Relaxed structures from a DFT study of SiCl4 adsorbed on Rh(211)

They can include metastable forms and reference structures, such as a clean host or a free molecule. Learned potentials proposed many of the starting structures, and made any amorphous part.

A slab (Cl4Rh72Si), relaxed in rev-vdW-DF2 with the first 36 atoms held:
77
Lattice="10.4379 0 0 -2.0876 10.227 0 0 0 27.5" pbc="T T F"
Rh 9.394 0.852 6
Rh 7.307 2.557 6
Rh 5.219 4.261 6
Rh 3.131 5.966 6
Rh 1.044 7.67 6
Rh -1.044 9.375 6
Rh 3.479 0 6.778
Rh 1.392 1.704 6.778
Rh -0.696 3.409 6.778
Rh 7.654 5.114 6.778
Rh 5.567 6.818 6.778
Rh 3.479 8.523 6.778
Rh 5.915 0.852 7.556
Rh 3.827 2.557 7.556
Rh 1.74 4.261 7.556
Rh -0.348 5.966 7.556
Rh 8.002 7.67 7.556
Rh 5.915 9.375 7.556
Rh 0 0 8.334
Rh 8.35 1.704 8.334
Rh 6.263 3.409 8.334
Rh 4.175 5.114 8.334
Rh 2.088 6.818 8.334
Rh 0 8.523 8.334
Rh 2.436 0.852 9.112
Rh 0.348 2.557 9.112
Rh 8.698 4.261 9.112
Rh 6.611 5.966 9.112
Rh 4.523 7.67 9.112
Rh 2.436 9.375 9.112
Rh 6.959 0 9.89
Rh 4.871 1.704 9.89
Rh 2.783 3.409 9.89
Rh 0.696 5.114 9.89
Rh -1.392 6.818 9.89
Rh 6.959 8.523 9.89
Rh 9.385 0.838 10.655
Rh 7.295 2.541 10.655
Rh 5.204 4.243 10.658
Rh 3.118 5.952 10.655
Rh 1.032 7.658 10.655
Rh -1.054 9.362 10.657
Rh 1.375 1.681 11.399
Rh 9.725 3.385 11.394
Rh 7.636 5.091 11.391
Rh 5.548 6.796 11.391
Rh 3.458 8.502 11.394
Rh 1.371 10.207 11.399
Rh 5.905 0.857 12.188
Rh 3.821 2.55 12.221
Rh 1.746 4.253 12.188
Rh -0.346 5.963 12.174
Rh 8.001 7.669 12.174
Rh 5.912 9.376 12.174
Rh 10.436 -0.001 13.045
Rh 8.347 1.706 13.039
Rh 6.267 3.416 13.027
Rh 4.181 5.119 13.027
Rh 2.09 6.816 13.04
Rh -0.001 8.521 13.045
Rh 2.423 0.837 13.696
Rh 0.329 2.548 13.692
Rh 8.685 4.253 13.69
Rh 6.604 5.958 13.692
Rh 4.517 7.656 13.69
Rh 2.43 9.355 13.692
Rh 4.865 1.671 14.448
Rh 2.751 3.397 14.448
Rh 0.635 5.082 14.404
Rh 9.008 6.776 14.412
Rh 6.924 8.477 14.412
Rh 4.852 10.162 14.404
Cl 5.78 4.948 16.823
Cl 5.222 1.625 16.923
Cl 2.635 3.74 16.924
Si 4.592 3.494 17.568
Cl 4.596 3.498 19.604

A slab (Cl4Rh72Si), relaxed in rev-vdW-DF2 with the first 36 atoms held:
77
Lattice="10.4379 0 0 -2.0876 10.227 0 0 0 27.5" pbc="T T F"
Rh 9.394 0.852 6
Rh 7.307 2.557 6
Rh 5.219 4.261 6
Rh 3.131 5.966 6
Rh 1.044 7.67 6
Rh -1.044 9.375 6
Rh 3.479 0 6.778
Rh 1.392 1.704 6.778
Rh -0.696 3.409 6.778
Rh 7.654 5.114 6.778
Rh 5.567 6.818 6.778
Rh 3.479 8.523 6.778
Rh 5.915 0.852 7.556
Rh 3.827 2.557 7.556
Rh 1.74 4.261 7.556
Rh -0.348 5.966 7.556
Rh 8.002 7.67 7.556
Rh 5.915 9.375 7.556
Rh 0 0 8.334
Rh 8.35 1.704 8.334
Rh 6.263 3.409 8.334
Rh 4.175 5.114 8.334
Rh 2.088 6.818 8.334
Rh 0 8.523 8.334
Rh 2.436 0.852 9.112
Rh 0.348 2.557 9.112
Rh 8.698 4.261 9.112
Rh 6.611 5.966 9.112
Rh 4.523 7.67 9.112
Rh 2.436 9.375 9.112
Rh 6.959 0 9.89
Rh 4.871 1.704 9.89
Rh 2.783 3.409 9.89
Rh 0.696 5.114 9.89
Rh -1.392 6.818 9.89
Rh 6.959 8.523 9.89
Rh 9.384 0.838 10.654
Rh 7.295 2.541 10.656
Rh 5.205 4.247 10.656
Rh 3.119 5.953 10.654
Rh 1.032 7.657 10.657
Rh -1.054 9.361 10.657
Rh 1.375 1.679 11.395
Rh 9.723 3.386 11.394
Rh 7.636 5.091 11.393
Rh 5.548 6.795 11.394
Rh 3.458 8.501 11.395
Rh 1.372 10.203 11.397
Rh 5.901 0.856 12.194
Rh 3.833 2.545 12.194
Rh 1.742 4.256 12.176
Rh -0.351 5.964 12.176
Rh 8.001 7.667 12.176
Rh 5.909 9.376 12.176
Rh 8.348 1.704 13.034
Rh 6.267 3.414 13.026
Rh 4.175 5.111 13.034
Rh 2.087 6.815 13.041
Rh -0.002 8.521 13.045
Rh 8.347 10.225 13.041
Rh 2.419 0.842 13.694
Rh 0.336 2.546 13.69
Rh 8.69 4.253 13.697
Rh 6.604 5.956 13.697
Rh 4.514 7.656 13.69
Rh 2.429 9.357 13.694
Rh 4.854 1.684 14.448
Rh 2.727 3.376 14.409
Rh 0.661 5.071 14.411
Rh 9.012 6.776 14.416
Rh 6.924 8.48 14.411
Rh 4.85 10.165 14.409
Cl 8.059 2.975 16.775
Cl 5.463 5.086 16.772
Cl 4.931 1.78 16.935
Si 6.2 3.342 17.499
Cl 6.211 3.36 19.533

A slab (Cl4Rh72Si), relaxed in rev-vdW-DF2 with the first 36 atoms held:
77
Lattice="10.4379 0 0 -2.0876 10.227 0 0 0 27.5" pbc="T T F"
Rh 9.394 0.852 6
Rh 7.307 2.557 6
Rh 5.219 4.261 6
Rh 3.131 5.966 6
Rh 1.044 7.67 6
Rh -1.044 9.375 6
Rh 3.479 0 6.778
Rh 1.392 1.704 6.778
Rh -0.696 3.409 6.778
Rh 7.654 5.114 6.778
Rh 5.567 6.818 6.778
Rh 3.479 8.523 6.778
Rh 5.915 0.852 7.556
Rh 3.827 2.557 7.556
Rh 1.74 4.261 7.556
Rh -0.348 5.966 7.556
Rh 8.002 7.67 7.556
Rh 5.915 9.375 7.556
Rh 0 0 8.334
Rh 8.35 1.704 8.334
Rh 6.263 3.409 8.334
Rh 4.175 5.114 8.334
Rh 2.088 6.818 8.334
Rh 0 8.523 8.334
Rh 2.436 0.852 9.112
Rh 0.348 2.557 9.112
Rh 8.698 4.261 9.112
Rh 6.611 5.966 9.112
Rh 4.523 7.67 9.112
Rh 2.436 9.375 9.112
Rh 6.959 0 9.89
Rh 4.871 1.704 9.89
Rh 2.783 3.409 9.89
Rh 0.696 5.114 9.89
Rh -1.392 6.818 9.89
Rh 6.959 8.523 9.89
Rh 9.382 0.836 10.656
Rh 7.292 2.539 10.66
Rh 5.206 4.246 10.656
Rh 3.12 5.954 10.654
Rh 1.034 7.658 10.657
Rh -1.054 9.362 10.654
Rh 1.374 1.681 11.392
Rh 9.724 3.387 11.392
Rh 7.636 5.091 11.392
Rh 5.547 6.796 11.392
Rh 3.458 8.503 11.399
Rh 1.377 10.202 11.399
Rh 5.911 0.848 12.225
Rh 3.833 2.547 12.185
Rh 1.742 4.258 12.173
Rh -0.349 5.964 12.173
Rh 7.999 7.672 12.173
Rh 5.904 9.379 12.185
Rh 10.435 0.002 13.039
Rh 8.354 1.712 13.03
Rh 6.269 3.414 13.03
Rh 4.178 5.112 13.039
Rh 2.086 6.812 13.042
Rh -0.005 8.52 13.042
Rh 2.415 0.846 13.687
Rh 0.333 2.549 13.69
Rh 8.693 4.255 13.692
Rh 6.606 5.95 13.69
Rh 4.521 7.649 13.687
Rh 2.418 9.353 13.699
Rh 4.825 1.691 14.447
Rh 2.724 3.38 14.403
Rh 0.658 5.072 14.412
Rh 9.013 6.773 14.412
Rh 6.942 8.458 14.403
Rh 4.867 10.179 14.447
Cl 4.649 1.938 16.941
Cl 1.991 8.84 16.942
Cl 5.139 10.053 16.941
Si 5.289 0.089 17.616
Cl 5.316 0.123 19.649

A slab (Cl4Rh72Si), relaxed in rev-vdW-DF2 with the first 36 atoms held:
77
Lattice="10.4379 0 0 -2.0876 10.227 0 0 0 27.5" pbc="T T F"
Rh 9.394 0.852 6
Rh 7.307 2.557 6
Rh 5.219 4.261 6
Rh 3.131 5.966 6
Rh 1.044 7.67 6
Rh -1.044 9.375 6
Rh 3.479 0 6.778
Rh 1.392 1.704 6.778
Rh -0.696 3.409 6.778
Rh 7.654 5.114 6.778
Rh 5.567 6.818 6.778
Rh 3.479 8.523 6.778
Rh 5.915 0.852 7.556
Rh 3.827 2.557 7.556
Rh 1.74 4.261 7.556
Rh -0.348 5.966 7.556
Rh 8.002 7.67 7.556
Rh 5.915 9.375 7.556
Rh 0 0 8.334
Rh 8.35 1.704 8.334
Rh 6.263 3.409 8.334
Rh 4.175 5.114 8.334
Rh 2.088 6.818 8.334
Rh 0 8.523 8.334
Rh 2.436 0.852 9.112
Rh 0.348 2.557 9.112
Rh 8.698 4.261 9.112
Rh 6.611 5.966 9.112
Rh 4.523 7.67 9.112
Rh 2.436 9.375 9.112
Rh 6.959 0 9.89
Rh 4.871 1.704 9.89
Rh 2.783 3.409 9.89
Rh 0.696 5.114 9.89
Rh -1.392 6.818 9.89
Rh 6.959 8.523 9.89
Rh 9.382 0.839 10.654
Rh 7.295 2.543 10.657
Rh 5.208 4.247 10.657
Rh 3.121 5.951 10.654
Rh 1.033 7.654 10.656
Rh -1.057 9.361 10.656
Rh 1.373 1.681 11.394
Rh 9.72 3.387 11.395
Rh 7.634 5.089 11.397
Rh 5.55 6.792 11.395
Rh 3.46 8.499 11.394
Rh 1.373 10.205 11.393
Rh 5.912 0.851 12.176
Rh 3.826 2.554 12.176
Rh 1.734 4.263 12.176
Rh -0.361 5.97 12.195
Rh 8.009 7.658 12.194
Rh 5.917 9.37 12.176
Rh 8.349 1.701 13.041
Rh 6.261 3.407 13.045
Rh 4.172 5.112 13.041
Rh 2.085 6.817 13.034
Rh 0.004 8.528 13.026
Rh -2.088 10.225 13.034
Rh 2.429 0.843 13.697
Rh 0.339 2.543 13.69
Rh 8.692 4.243 13.694
Rh 6.594 5.956 13.694
Rh 4.511 7.659 13.69
Rh 2.427 9.367 13.697
Rh 4.837 1.663 14.416
Rh 2.749 3.366 14.411
Rh 0.674 5.052 14.409
Rh 9.029 6.797 14.448
Rh 6.902 8.489 14.409
Rh 4.836 10.184 14.411
Cl 1.792 8.094 16.776
Cl -0.808 10.2 16.773
Cl -1.334 6.893 16.935
Si -0.067 8.458 17.5
Cl -0.057 8.475 19.534

A slab (Cl4Rh72Si), relaxed in rev-vdW-DF2 with the first 36 atoms held:
77
Lattice="10.4379 0 0 -2.0876 10.227 0 0 0 27.5" pbc="T T F"
Rh 9.394 0.852 6
Rh 7.307 2.557 6
Rh 5.219 4.261 6
Rh 3.131 5.966 6
Rh 1.044 7.67 6
Rh -1.044 9.375 6
Rh 3.479 0 6.778
Rh 1.392 1.704 6.778
Rh -0.696 3.409 6.778
Rh 7.654 5.114 6.778
Rh 5.567 6.818 6.778
Rh 3.479 8.523 6.778
Rh 5.915 0.852 7.556
Rh 3.827 2.557 7.556
Rh 1.74 4.261 7.556
Rh -0.348 5.966 7.556
Rh 8.002 7.67 7.556
Rh 5.915 9.375 7.556
Rh 0 0 8.334
Rh 8.35 1.704 8.334
Rh 6.263 3.409 8.334
Rh 4.175 5.114 8.334
Rh 2.088 6.818 8.334
Rh 0 8.523 8.334
Rh 2.436 0.852 9.112
Rh 0.348 2.557 9.112
Rh 8.698 4.261 9.112
Rh 6.611 5.966 9.112
Rh 4.523 7.67 9.112
Rh 2.436 9.375 9.112
Rh 6.959 0 9.89
Rh 4.871 1.704 9.89
Rh 2.783 3.409 9.89
Rh 0.696 5.114 9.89
Rh -1.392 6.818 9.89
Rh 6.959 8.523 9.89
Rh 9.382 0.839 10.654
Rh 7.295 2.543 10.657
Rh 5.208 4.247 10.657
Rh 3.121 5.951 10.654
Rh 1.033 7.654 10.656
Rh -1.057 9.36 10.656
Rh 1.373 1.681 11.394
Rh 9.72 3.387 11.395
Rh 7.635 5.089 11.397
Rh 5.55 6.792 11.395
Rh 3.46 8.499 11.394
Rh 1.373 10.205 11.393
Rh 5.912 0.85 12.176
Rh 3.826 2.554 12.176
Rh 1.734 4.263 12.176
Rh -0.361 5.969 12.194
Rh 8.009 7.658 12.195
Rh 5.918 9.37 12.176
Rh 8.349 1.701 13.041
Rh 6.261 3.407 13.045
Rh 4.172 5.112 13.041
Rh 2.085 6.817 13.034
Rh 0.004 8.528 13.026
Rh -2.088 10.225 13.034
Rh 2.429 0.843 13.697
Rh 0.339 2.543 13.69
Rh 8.692 4.243 13.694
Rh 6.594 5.956 13.694
Rh 4.511 7.659 13.69
Rh 2.427 9.367 13.697
Rh 4.837 1.663 14.416
Rh 2.749 3.366 14.412
Rh 0.675 5.051 14.409
Rh 9.029 6.797 14.448
Rh 6.902 8.489 14.409
Rh 4.836 10.184 14.411
Cl 1.803 8.086 16.775
Cl -0.8 10.19 16.776
Cl -1.322 6.882 16.934
Si -0.056 8.447 17.5
Cl -0.044 8.461 19.535
